Relaxed structures from a DFT study of a free-standing (101) film of 8 cation layers cut from polar orthorhombic (Pca21) Hf0.5Zr0.5O2; polar axis c, Hf and Zr in alternate planes, at +1.5% biaxial strain, bare

They can include metastable forms, forms that only their symmetry keeps from distorting, and reference structures, such as a clean host or a free molecule. Many lattices were held, and may come from another functional. Learned potentials proposed many of the starting structures, and made any amorphous part.

A bulk crystal (Hf0.5Zr0.5O2), relaxed in r2SCAN+rVV10 with the lattice of the film's plane held:
{"group": "Pc", "cell": {"a": 5.07, "b": 5.114, "c": 5.253, "beta": 91.79}, "sites": [["Hf", "2a", 0.7539, 0.269, 0.4675], ["O", "2a", 0.3983, 0.0696, 0.37], ["O", "2a", 0.5033, 0.465, 0.726], ["O", "2a", 0.8953, 0.0644, 0.141], ["O", "2a", 0.9998, 0.4651, 0.7669], ["Zr", "2a", 0.2513, 0.2624, 0.0286]]}

A film (8 Hf, 32 O and 8 Zr atoms), relaxed in r2SCAN+rVV10:
48
Lattice="5.1142 0 0 0 7.4138 0 0 0 27.4" pbc="T T F"
O 4.747 3.011 7.022
O 2.476 5.899 7.222
O 2.243 2.037 7.254
Hf 1.446 0.209 7.585
Zr 1.071 4.208 7.556
O 0.018 6.046 7.609
Zr 3.758 2.278 8.686
O 0.237 1.023 8.962
O 2.542 4.044 8.989
O 2.689 0.196 9.141
Hf 3.712 5.769 9.061
O 5.112 4.019 9.37
O 4.917 6.457 10.586
O 2.834 2.217 10.697
Zr 1.258 0.418 10.918
Hf 1.523 3.822 10.942
O 2.517 5.675 10.926
O 0.33 2.156 11.408
O 0.319 4.536 12.416
O 2.566 0.379 12.506
Zr 3.941 5.871 12.505
Hf 3.832 1.985 12.706
O 2.75 3.761 12.755
O 0.003 0.16 12.904
O 2.734 5.951 14.199
O 5.017 2.58 14.286
Zr 1.382 3.971 14.389
Hf 1.408 0.119 14.482
O 2.548 1.836 14.609
O 0.212 5.659 14.668
O 5.039 0.478 15.918
O 2.734 4.061 15.916
Hf 3.882 5.7 16.061
Zr 3.939 2.267 16.238
O 2.364 7.124 16.367
O 0.053 3.893 16.604
O 2.436 2.129 17.776
Zr 1.105 0.077 17.905
O 4.525 6.259 17.939
O 4.96 1.787 18.19
O 1.919 5.426 18.477
Hf 1.011 3.622 18.561
O 2.188 0.235 19.562
Hf 3.452 1.845 19.634
O 4.437 4.003 19.645
Zr 3.563 5.946 19.662
O 1.979 3.044 20.201
O 4.47 0.129 20.378

A film (8 Hf, 32 O and 8 Zr atoms), relaxed in r2SCAN+rVV10:
48
Lattice="5.1142 0 0 0 7.4138 0 0 0 27.4" pbc="T T F"
O 2.152 1.833 7.01
O 1.658 5.652 6.984
O 4.552 3.016 7.085
Hf 1.208 0.135 7.532
Zr 1.185 3.73 7.488
O 4.374 7.197 7.71
Zr 3.704 1.887 8.608
O 2.757 3.838 8.894
O 0.536 1.638 9.07
Hf 3.767 5.74 9.113
O 2.368 7.384 9.134
O 0.284 4.459 9.271
O 4.813 6.749 10.507
O 2.931 2.054 10.649
Hf 1.614 3.769 10.801
Zr 1.279 0.517 10.935
O 2.678 5.539 10.851
O 0.437 2.254 11.579
O 0.493 4.711 12.271
O 2.583 0.278 12.496
Zr 3.994 5.855 12.483
Hf 3.853 1.919 12.735
O 2.849 3.725 12.652
O 0.016 0.165 12.936
Zr 1.455 3.934 14.239
O 2.794 5.867 14.173
O 4.969 2.686 14.289
Hf 1.455 0.032 14.47
O 2.542 1.805 14.534
O 0.255 5.595 14.68
O 5.105 0.505 15.881
O 2.664 4.005 15.872
Hf 3.888 5.595 16.062
Zr 3.924 2.233 16.24
O 2.421 7.097 16.331
O 5.04 3.88 16.71
O 2.423 2.095 17.764
Zr 1.12 0.054 17.854
O 4.527 6.268 17.922
O 4.954 1.739 18.198
O 1.934 5.378 18.429
Hf 1 3.585 18.574
O 2.174 0.195 19.529
Hf 3.444 1.797 19.639
Zr 3.563 5.918 19.642
O 4.437 3.985 19.662
O 1.976 2.999 20.205
O 4.429 0.097 20.416

A film (8 Hf, 32 O and 8 Zr atoms), relaxed in r2SCAN+rVV10:
48
Lattice="5.1142 0 0 0 7.4138 0 0 0 26.9" pbc="T T F"
O 5.025 2.373 6.985
O 2.739 6.849 6.992
O 2.339 2.257 7.2
Zr 1.087 3.996 7.419
Hf 1.189 0.572 7.471
O 0.245 5.944 7.528
O 2.917 4.41 8.275
Zr 3.671 2.389 8.718
Hf 3.637 6.271 8.707
O 4.909 0.658 9.037
O 2.346 0.577 9.182
O 0.33 3.609 9.18
O 4.916 5.915 10.519
O 2.883 2.98 10.563
O 2.342 5.787 10.674
Zr 1.045 0.238 10.855
Hf 1.102 4.12 11.01
O 0.336 2.101 11.4
O 2.928 0.562 11.883
Zr 3.633 5.976 12.337
Hf 3.624 2.392 12.447
O 4.897 4.262 12.635
O 0.344 7.078 12.747
O 2.352 4.111 12.759
O 4.91 2.049 14.131
O 2.859 6.518 14.171
O 2.34 1.904 14.25
Zr 1.053 3.814 14.453
Hf 1.072 0.214 14.578
O 0.324 5.642 15.022
O 2.911 4.104 15.488
Zr 3.639 2.07 15.892
Hf 3.585 5.957 16.051
O 4.874 0.379 16.224
O 0.332 3.207 16.349
O 2.333 0.251 16.374
O 2.796 2.598 17.712
O 4.859 5.58 17.715
O 2.312 5.508 17.853
Hf 1.053 3.808 18.202
Zr 1.022 7.341 18.178
O 0.272 1.788 18.621
O 2.765 0.288 19.387
Hf 3.562 2.213 19.452
Zr 3.679 5.611 19.46
O 4.808 3.912 19.709
O 2.36 3.792 19.915
O 0.153 6.716 19.905

A film (8 Hf, 32 O and 8 Zr atoms), relaxed in r2SCAN+rVV10:
48
Lattice="5.1142 0 0 0 7.4138 0 0 0 27.5" pbc="T T F"
O 4.648 3.008 6.991
O 2.146 2.036 7.199
O 2.377 5.889 7.193
Hf 1.351 0.213 7.547
Zr 0.972 4.203 7.524
O 5.038 6.053 7.563
Zr 3.655 2.263 8.649
O 0.171 1.049 8.939
O 2.447 4.022 8.952
Hf 3.612 5.762 9.005
O 2.619 0.208 9.08
O 5.013 4.029 9.341
O 4.809 6.485 10.532
O 2.738 2.19 10.665
O 2.412 5.687 10.838
Zr 1.164 0.421 10.889
Hf 1.439 3.821 10.906
O 0.261 2.177 11.412
O 0.312 4.651 12.417
Zr 3.822 5.863 12.424
O 2.509 0.305 12.455
Hf 3.742 1.969 12.686
O 2.712 3.789 12.651
O 5.052 0.141 12.912
O 4.883 2.701 14.228
O 2.749 5.855 14.199
Zr 1.33 3.98 14.322
Hf 1.431 0.046 14.428
O 2.489 1.84 14.46
O 0.265 5.681 14.92
O 0.201 0.727 15.921
O 2.601 3.926 15.894
Zr 3.876 2.155 16.176
Hf 3.764 5.541 16.203
O 2.631 7.306 16.241
O 4.997 3.809 16.73
Zr 1.238 0.104 17.768
O 2.488 2.017 17.769
O 4.674 6.334 17.904
O 2.258 5.39 18.057
O 5.071 1.774 18.354
Hf 1.194 3.651 18.439
O 2.179 0.138 19.518
Hf 3.508 1.652 19.626
Zr 3.688 5.812 19.645
O 4.991 4.311 19.741
O 2.484 3.328 20.017
O 4.416 0.002 20.509
